Relaxed structures: amorphous Hf85Lu9Sr6 oxide

A learned potential made each cell by melting and quenching, and DFT then relaxed it at 0 K.

A cell of the glass, with its volume free (Hf29Lu4O66Sr2), relaxed in r2SCAN+rVV10:
101
Lattice="11.005 0 0 0 11.005 0 0 0 11.005" pbc="T T T"
Hf 3.206 4.667 0.032
O 6.365 0.613 0.055
O 9.549 1.375 0.167
Hf 5.993 2.683 0.179
O 1.577 5.82 0.333
Hf 10.385 9.189 0.298
O 10.519 3.649 0.493
O 7.726 3.7 0.52
Hf 0.553 1.848 0.586
Lu 6.945 8.462 0.645
O 2.457 2.827 0.681
O 0.714 10.772 0.694
O 4.708 8.834 0.791
O 5.012 4.286 0.956
Hf 4.627 10.842 1.038
O 3.715 6.342 1.431
O 9.661 5.856 1.514
Lu 8.34 0.152 1.639
O 6.67 6.702 1.728
O 5.014 1.742 1.808
O 8.863 8.738 1.756
O 0.307 8.608 2.197
O 6.471 10.071 2.221
O 3.082 0.027 2.318
Hf 8.713 4.137 2.36
O 1.067 1.617 2.512
Hf 5.319 5.521 2.504
O 7.913 1.974 2.694
Hf 3.04 2.146 2.752
Hf 0.962 10.557 2.772
O 10.046 0.134 3.001
Hf 9.81 7.341 2.953
O 6.876 4.303 3.155
Sr 2.522 7.471 3.386
O 4.46 3.459 3.452
O 10.098 3.211 3.591
O 1.944 3.929 3.698
Hf 6.272 2.479 3.946
O 9.089 5.522 3.89
O 0.423 6.502 3.991
O 5.18 8.124 4.114
O 4.146 5.7 4.233
Hf 6.318 9.751 4.251
O 1.648 9.637 4.372
O 5.503 0.517 4.491
Hf 9.315 1.474 4.482
Hf 0.258 4.62 4.548
O 8.771 7.972 4.629
O 8.164 10.636 4.718
O 3.021 1.715 4.782
O 7.79 2.459 5.27
Hf 3.405 3.871 5.252
O 5.247 2.813 5.73
Hf 8.557 6.203 5.734
Hf 4.966 6.851 5.701
O 2.806 7.482 5.841
O 10.586 1.218 5.96
O 6.698 5.768 5.986
Hf 4.333 0.976 6.177
Hf 8.699 9.404 6.244
O 1.493 4.385 6.263
O 9.975 4.853 6.312
O 6.617 9.054 6.264
Hf 1.941 9.303 6.303
O 3.88 10.002 6.408
O 10.747 9.495 6.612
O 4.116 5.084 6.71
O 8.876 7.557 7.202
O 3.395 2.288 7.371
Sr 6.02 3.875 7.649
O 4.779 7.382 7.606
O 1.769 10.947 7.661
Hf 10.759 0.49 7.819
Lu 2.697 6.325 7.763
O 8.736 10.815 7.814
O 5.712 0.332 7.878
Hf 0.151 4.196 7.874
Hf 5.161 9.268 7.952
O 1.722 8.332 8.097
Lu 10.645 7.935 8.348
O 10.215 2.413 8.41
O 0.606 6.014 8.59
Hf 2.927 2.144 9.24
O 1.867 3.865 9.21
Hf 7.295 0.07 9.261
O 9.585 4.741 9.274
O 10.86 9.905 9.337
O 7.261 2.279 9.356
O 3.715 9.103 9.382
O 6.515 9.211 9.436
Hf 1.939 10.156 9.625
O 1.116 1.229 9.66
O 3.718 6.105 9.692
O 4.583 3.189 9.804
Hf 9.025 2.965 10.064
O 3.497 0.442 10.42
O 10.011 7.471 10.371
O 8.533 10.051 10.726
Hf 10.735 5.62 10.779
Hf 3.333 7.674 10.882
O 1.594 8.576 10.891

A cell of the glass, with its volume free (Hf30Lu2O65Sr2), relaxed in r2SCAN+rVV10:
99
Lattice="10.7423 0 0 0 10.7423 0 0 0 10.7423" pbc="T T T"
O 9.659 7.017 0.123
O 1.789 6.491 0.247
Hf 9.889 10.725 0.316
O 0.985 1.004 0.357
O 5.921 0.548 0.561
O 8.174 9.857 0.873
Hf 1.55 2.836 1.143
Hf 8.559 3.293 1.052
O 0.326 9.113 1.052
O 10.592 3.935 1.221
O 5.539 5.736 1.304
O 3.63 2.192 1.53
Hf 3.556 6.367 1.514
O 9.36 1.389 1.703
O 8.406 5.111 1.818
Sr 7.432 7.529 1.791
O 2.501 4.552 1.877
Hf 10.348 5.939 1.857
O 3.716 8.282 1.981
Hf 7.155 0.455 2.226
O 7.139 2.535 2.322
Hf 1.735 8.858 2.464
O 6.219 9.388 2.456
O 1.456 6.831 2.739
O 2.864 10.562 2.782
O 1.388 2.16 3.133
O 9.473 7.304 3.109
O 5.391 0.846 3.509
Sr 6.067 4.433 3.452
O 3.931 5.986 3.508
Hf 4.639 9.602 3.522
Hf 3.392 1.634 3.552
O 0.073 4.788 3.681
Lu 10.289 1.034 3.835
O 8.21 0.21 3.92
Hf 2.084 4.936 3.857
O 0.432 9.574 3.858
O 2.956 8.617 4.516
O 3.38 3.472 4.616
O 9.036 2.504 4.738
O 5.623 8.285 4.822
Hf 9.871 8.159 4.864
O 7.796 5.078 4.976
O 3.437 0.45 5.28
Hf 7.252 1.416 5.277
Hf 9.627 4.337 5.255
Hf 4.032 7.015 5.342
O 2.174 6.139 5.486
O 5.996 2.898 5.569
Hf 1.811 9.96 5.676
O 0.204 0.389 5.821
O 5.291 5.482 5.822
O 9.895 6.382 5.815
O 8.441 9.11 5.806
O 5.987 0.004 6.206
O 0.714 8.357 6.218
Hf 4.282 3.759 6.535
O 0.464 4.184 6.552
Hf 6.532 8.821 6.656
Hf 7.084 5.169 6.831
Hf 0.772 6.352 7.036
O 8.149 1.346 7.059
O 4.548 7.838 7.1
O 3.477 2.205 7.334
O 8.696 3.906 7.302
O 7.318 7.063 7.267
Hf 4.435 0.541 7.472
Lu 9.596 10.568 7.516
O 3.125 4.991 7.609
O 2.687 10.076 7.594
O 5.906 3.954 8.015
O 0.371 1.442 8.263
O 10.17 7.534 8.322
O 7.915 9.313 8.289
Hf 10.724 3.415 8.437
O 2.059 7.263 8.434
Hf 7.593 2.565 8.635
O 5.271 9.626 8.611
O 5.966 1.321 8.795
O 0.539 5.319 8.842
Hf 3.74 8.281 8.914
Hf 8.325 7.338 9.118
O 7.542 5.512 9.21
Hf 1.741 0.343 9.315
O 10.707 9.856 9.333
Hf 2.522 5.153 9.449
O 8.48 0.742 9.64
O 3.596 0.949 9.566
O 9.205 3.182 9.781
O 1.607 3.316 9.851
Hf 6.863 10.144 9.878
O 4.205 6.575 9.958
Hf 0.643 7.903 9.954
Hf 5.808 5.159 10.145
O 2.389 9.22 10.098
O 4.139 3.999 10.179
O 6.811 8.066 10.248
Hf 4.822 2.071 10.616
O 6.691 3.278 10.554

A cell of the glass, with its volume free (Hf29Lu4O66Sr2), relaxed in r2SCAN+rVV10:
101
Lattice="10.918 0 0 0 10.918 0 0 0 10.918" pbc="T T T"
O 5.17 0.31 0.13
Lu 7.465 7.651 0.266
O 5.332 6.314 0.549
O 3.413 8.929 0.557
O 4.021 2.867 0.689
Hf 5.63 4.049 0.831
O 0.805 4.972 0.888
Hf 7.016 0.364 1.077
O 0.787 2.302 1.144
O 2.397 0.48 1.203
Sr 9.365 3.08 1.245
Hf 2.275 3.632 1.292
Hf 3.532 7.048 1.304
Hf 1.558 9.572 1.315
O 8.187 9.561 1.275
O 8.778 5.802 1.59
Hf 10.676 6.541 1.733
O 6.189 2.179 1.846
O 1.546 7.569 1.761
Lu 4.265 1.069 2.126
O 3.28 5.206 2.302
O 10.909 10.619 2.308
O 6.883 7.496 2.368
O 5.731 10.364 2.486
O 8.374 0.94 2.558
O 5.954 4.731 2.776
Hf 1.062 1.241 2.945
O 2.711 2.533 3.031
O 10.05 8.128 3.045
Hf 9.148 10.034 3.018
Hf 7.62 5.783 3.232
O 4.105 7.698 3.169
O 2.242 9.887 3.315
O 10.732 2.711 3.41
O 10.82 5.742 3.623
Hf 5.913 8.741 3.555
O 8.455 4.059 4.02
Hf 4.41 5.57 4.026
Sr 6.79 2.286 4.264
O 7.651 9.402 4.356
O 4.413 1.196 4.545
O 5.986 6.621 4.731
Hf 2.846 8.671 4.722
Hf 10.339 4.037 4.795
O 8.403 6.637 4.835
O 1.421 1.187 5.003
Hf 10.228 7.398 4.997
O 4.488 3.956 5.085
O 4.722 9.349 5.126
O 9.883 10.365 5.114
Hf 2.992 2.626 5.167
O 3.146 6.588 5.272
O 1.584 4.107 5.448
O 1.155 7.973 5.78
O 10.627 5.72 6.146
O 6.659 0.529 6.177
O 10.065 2.502 6.218
Hf 4.585 0.119 6.292
Hf 8.12 9.911 6.282
Hf 0.107 0.647 6.417
O 2.673 9.986 6.394
Hf 1.694 5.893 6.476
Hf 7.101 6.891 6.455
O 9.182 8.027 6.765
O 3.502 1.974 7.01
O 6.701 8.725 6.975
O 8.264 5.561 7.43
O 8.912 0.313 7.659
O 5.766 6.006 7.763
O 0.131 10.062 7.924
O 0.89 1.728 7.964
O 2.775 5.027 7.962
Hf 1.842 9.015 7.963
O 5.653 2.953 8.144
O 8.173 2.983 8.218
O 0.968 7.038 8.246
O 5.103 10.902 8.24
Lu 6.911 1.224 8.338
Hf 10.124 2.868 8.285
O 3.613 8.155 8.512
Hf 3.722 3.387 8.564
Hf 9.512 6.786 8.62
Hf 6.997 4.503 8.798
O 10.562 4.726 8.781
O 2.533 10.435 9.261
Hf 4.73 6.703 9.353
O 8.879 8.56 9.473
Hf 9.588 10.404 9.518
O 4.933 4.608 9.753
Hf 1.2 5.539 9.812
O 7.937 6.12 9.773
Hf 4.414 9.858 9.824
O 10.126 1.677 9.924
O 2.139 3.43 9.992
O 5.795 8.345 9.972
O 7.811 0.374 10.139
Lu 1.321 1.187 10.154
O 2.933 6.33 10.409
O 10.629 6.798 10.515
O 7.245 3.683 10.715
O 0.298 10.104 10.696

A cell of the glass, with its volume free (Hf30Lu2O65Sr2), relaxed in r2SCAN+rVV10:
99
Lattice="10.7546 0 0 0 10.7546 0 0 0 10.7546" pbc="T T T"
Sr 6.266 5.363 0.102
O 1.761 8.81 0.329
Hf 10.206 1.857 0.516
O 7.545 9.244 0.658
O 0.42 5.389 0.88
O 9.993 7.921 0.921
O 5.759 0.699 0.951
O 3.232 2.707 1.057
O 2.722 6.424 1.31
O 4.437 9.023 1.46
O 8.945 3.055 1.634
Hf 3.857 0.887 1.844
Hf 7.314 1.928 1.796
O 6.234 3.588 1.774
O 8.329 5.604 1.76
Hf 1.012 7.497 1.824
O 0.691 3.017 1.88
Hf 9.317 9.662 1.875
Hf 2.259 4.409 1.994
O 6.002 7.113 2.002
O 10.4 0.65 2.135
Hf 6.284 9.304 2.354
O 4.192 4.865 2.493
O 7.741 0.105 2.594
Hf 9.886 4.598 2.639
Hf 4.089 6.93 2.787
O 10.675 8.75 3.134
O 2.387 0.463 3.243
O 2.474 8.261 3.199
O 7.996 8.492 3.243
O 0.921 5.725 3.268
Hf 7.584 6.562 3.281
O 4.378 2.238 3.512
O 5.035 10.606 3.456
Hf 0.633 1.672 3.612
Hf 5.594 3.864 3.613
O 7.073 2.372 3.915
O 2.112 3.65 3.944
O 10.035 3.113 4.086
O 9.071 5.643 4.234
O 4.956 8.252 4.175
O 6.11 5.666 4.46
Hf 3.295 9.576 4.505
O 3.436 6.084 4.566
O 10.19 0.375 4.673
Hf 5.812 0.953 4.994
Hf 10.514 9.212 5.052
Hf 3.168 2.517 5.249
Hf 1.6 5.446 5.342
Lu 8.808 2.005 5.438
O 7.628 0.241 5.451
O 1.292 1.893 5.648
O 3.702 0.603 5.668
O 5.214 2.863 5.75
O 0.577 7.168 5.804
O 1.568 9.58 5.76
Hf 4.84 6.899 5.941
O 9.096 8.635 6.265
O 3.704 8.658 6.416
O 6.584 7.701 6.472
Sr 8.868 6.085 6.614
O 5.622 10.391 6.583
O 2.803 3.811 6.727
O 0.283 4.54 6.744
O 7.585 3.197 6.905
O 2.838 6.403 6.856
Hf 7.407 9.489 6.914
Hf 1.744 8.096 7.279
O 9.893 1.881 7.364
Hf 0.927 2.734 7.436
O 5.097 5.356 7.351
Hf 3.985 10.626 7.697
Hf 5.638 3.461 7.766
O 2.226 1.074 8.168
O 7.459 0.655 8.266
O 4.679 1.682 8.431
O 0.294 9.127 8.393
Hf 3.256 5.435 8.59
Hf 8.375 2.413 8.666
O 2.748 9.284 8.693
O 1.494 6.548 8.949
O 7.683 8.989 8.851
O 9.394 6.274 9.037
O 1.811 3.894 9.152
O 6.953 3.674 9.279
O 5.092 9.776 9.335
O 4.34 3.948 9.461
Lu 9.493 8.33 9.642
O 9.931 3.357 9.666
Hf 0.135 5.184 9.669
O 4.248 6.816 9.711
Hf 3.108 2.281 9.787
Hf 1.253 10.384 9.767
Hf 6.847 10.525 9.979
O 1.096 1.634 10.213
Hf 3.726 8.597 10.407
O 10.125 10.399 10.632
O 3.156 0.306 10.731
O 8.157 1.4 10.652

A cell of the glass, with its volume free (Hf29Lu4O66Sr2), relaxed in r2SCAN+rVV10:
101
Lattice="10.9366 0 0 0 10.9366 0 0 0 10.9366" pbc="T T T"
O 8.573 4.36 0.328
O 1.223 8.971 0.28
O 0.326 3.68 0.434
O 4.056 9.291 0.634
O 7 10.471 0.56
Hf 0.624 1.682 0.67
O 2.314 0.535 1.04
O 5.985 5.892 1.03
O 9.34 9.359 1.041
Hf 10.217 5.325 1.186
O 8.408 6.627 1.186
O 4.474 2.765 1.301
Hf 7.527 8.655 1.263
Lu 8.58 0.58 1.538
O 2.317 4.706 1.613
O 3.703 6.936 1.593
Hf 4.371 4.948 1.904
Hf 0.129 9.056 1.964
O 10.731 0.347 2.059
Hf 3.491 1.469 2.414
O 10.705 7.049 2.439
Hf 4.098 8.607 2.561
O 1.527 2.236 2.664
O 6.094 9.05 2.658
Hf 7.15 5.95 2.791
O 7.086 1.619 2.866
O 6.084 4.206 2.948
O 2.066 9.122 2.959
O 10.822 4.635 3.122
O 4.378 10.794 3.236
O 8.277 10.287 3.398
Hf 1.766 4.058 3.454
O 5.475 6.771 3.47
O 8.317 7.448 3.633
Hf 6.354 10.881 3.81
O 8.381 4.832 3.941
O 3.489 5.11 3.865
O 3.676 2.449 4.136
O 10.617 9.124 4.099
Hf 7.07 3.091 4.332
Hf 9.961 6.18 4.281
Sr 10.899 0.821 4.562
Hf 1.545 8.563 4.797
O 1.033 6.622 5.049
O 3.594 8.174 4.952
Hf 8.691 9.031 4.963
O 8.874 2.328 5.105
Hf 4.538 6.39 5.16
O 6.315 1.378 5.314
O 1.775 3.668 5.516
O 5.603 4.086 5.598
O 6.803 9.712 5.569
Hf 3.769 3.179 5.988
O 9.233 7.287 5.996
O 10.414 4.821 6.057
O 1.378 10.038 6.067
O 9.328 10.47 6.283
O 5.968 6.727 6.511
O 3.488 5.328 6.589
Hf 1.468 5.344 6.703
Hf 9.511 3.082 6.832
Hf 7.369 0.404 6.913
O 7.902 4.596 6.872
O 2.967 1.594 6.997
Sr 3.791 10.205 6.964
O 0.102 1.789 7.216
Hf 6.014 4.845 7.575
Hf 9.426 5.993 7.574
O 5.65 0.605 7.806
O 0.402 6.596 7.849
Lu 0.047 10.429 7.836
O 8.295 1.889 7.965
O 4.606 3.401 8.063
Lu 6.631 8.071 8.167
Hf 1.74 2.21 8.396
O 1.5 4.191 8.378
O 7.504 10.025 8.498
O 9.599 4.11 8.67
O 2.012 9.403 8.697
O 10.251 8.806 8.815
O 8.246 6.769 8.894
O 5.667 6.283 9.01
O 4.849 9.111 8.975
O 6.718 4.131 9.453
Hf 0.847 7.83 9.517
O 2.56 6.623 9.575
O 1.008 0.749 9.664
Hf 5.996 10.755 9.708
Hf 8.351 2.866 9.821
O 4.13 0.784 9.918
Hf 4.752 2.854 10.09
O 6.581 1.797 10.248
O 2.557 2.801 10.201
Hf 7.295 5.871 10.446
Hf 2.743 10.288 10.414
Hf 2.009 4.799 10.461
Lu 4.395 7.271 10.452
O 6.681 7.972 10.561
O 4.091 4.792 10.692
O 0.282 6.19 10.693
O 9.56 1.662 10.919

A cell of the glass, with its volume free (Hf29Lu2O64Sr3), relaxed in r2SCAN+rVV10:
98
Lattice="10.756 0 0 0 10.756 0 0 0 10.756" pbc="T T T"
O 5.864 3.935 0.041
O 6.916 0.576 0.261
O 8.665 2.513 0.294
Hf 1.875 1.517 0.369
O 4.348 7.28 0.544
O 7.168 8.104 0.589
Hf 8.877 0.543 0.726
O 0.527 5.808 0.669
Hf 2.518 6.395 0.72
Hf 7.71 4.242 0.812
O 3.957 9.618 1.33
O 1.386 8.179 1.414
Hf 5.286 0.343 1.484
O 3.516 1.702 1.668
O 9.871 9.561 1.686
Hf 10.048 7.394 1.847
O 1.036 2.745 1.867
O 9.237 5.348 1.874
Hf 5.815 7.584 1.916
O 6.602 5.722 1.952
O 2.56 5.054 2.141
O 1.299 0.202 2.219
Sr 4.797 3.87 2.462
Hf 0.509 4.588 2.574
O 6.257 9.512 2.657
O 8.902 0.959 2.768
O 7.428 3.601 2.829
Hf 2.565 9.286 2.77
O 5.793 1.476 3.036
O 8.463 7.553 3.108
O 3.714 7.668 3.134
O 0.385 6.529 3.357
Hf 2.117 1.786 3.468
Hf 10.393 10.503 3.517
Hf 8.046 5.518 3.655
O 3.218 0.05 3.93
Hf 7.561 1.953 3.998
O 6.247 7.067 4.037
O 9.739 4.158 4.109
O 1.023 9.051 4.065
O 1.427 3.736 4.266
Hf 7.293 8.898 4.396
O 4.379 5.123 4.564
O 0.451 1.286 4.656
O 9.362 9.356 4.819
O 7.149 0.067 4.943
O 3.468 2.392 4.94
Hf 4.405 7.073 4.902
Lu 4.979 0.671 5.056
Hf 0.33 7.535 5.177
O 5.087 9.119 5.233
O 6.167 2.5 5.455
O 7.363 4.869 5.462
O 9.378 6.544 5.457
Hf 2.947 4.231 5.582
O 8.691 2.131 5.685
Hf 10.466 3.106 5.724
O 2.097 6.504 5.672
O 7.13 8.063 6.4
O 1.403 3.51 6.829
Hf 7.965 6.313 6.821
Hf 7.217 3.314 6.895
O 4.285 7.214 6.924
O 0.819 8.57 6.914
Sr 9.014 10.686 6.943
O 4.966 0.359 7.242
O 9.277 4.045 7.327
Hf 5.358 9.042 7.275
O 3.665 4.52 7.484
Hf 2.307 7.49 7.637
Sr 2.267 0.688 7.705
O 10.611 1.601 7.698
O 6.604 5.173 7.912
O 3.382 9.258 8.029
O 5.563 2.806 8.247
O 7.033 10.003 8.247
O 7.884 1.863 8.324
O 0.996 5.989 8.286
O 8.818 7.11 8.44
Hf 1.979 4.159 8.672
Hf 6.09 0.943 8.91
Hf 5.097 4.551 9.04
Hf 9.627 2.646 9.095
O 5.599 8.237 9.178
O 2.544 2.395 9.466
Hf 10.18 5.889 9.604
Hf 7.761 8.491 9.569
O 0.272 3.928 9.704
O 2.163 7.807 9.734
O 9.083 10.003 9.824
O 8.569 4.773 9.858
O 3.261 5.153 9.967
O 4.69 0.203 10.114
Hf 3.845 9.029 10.078
O 2.172 10.477 10.165
Lu 0.401 9.383 10.513
O 10.67 1.062 10.556
O 9.765 7.623 10.596
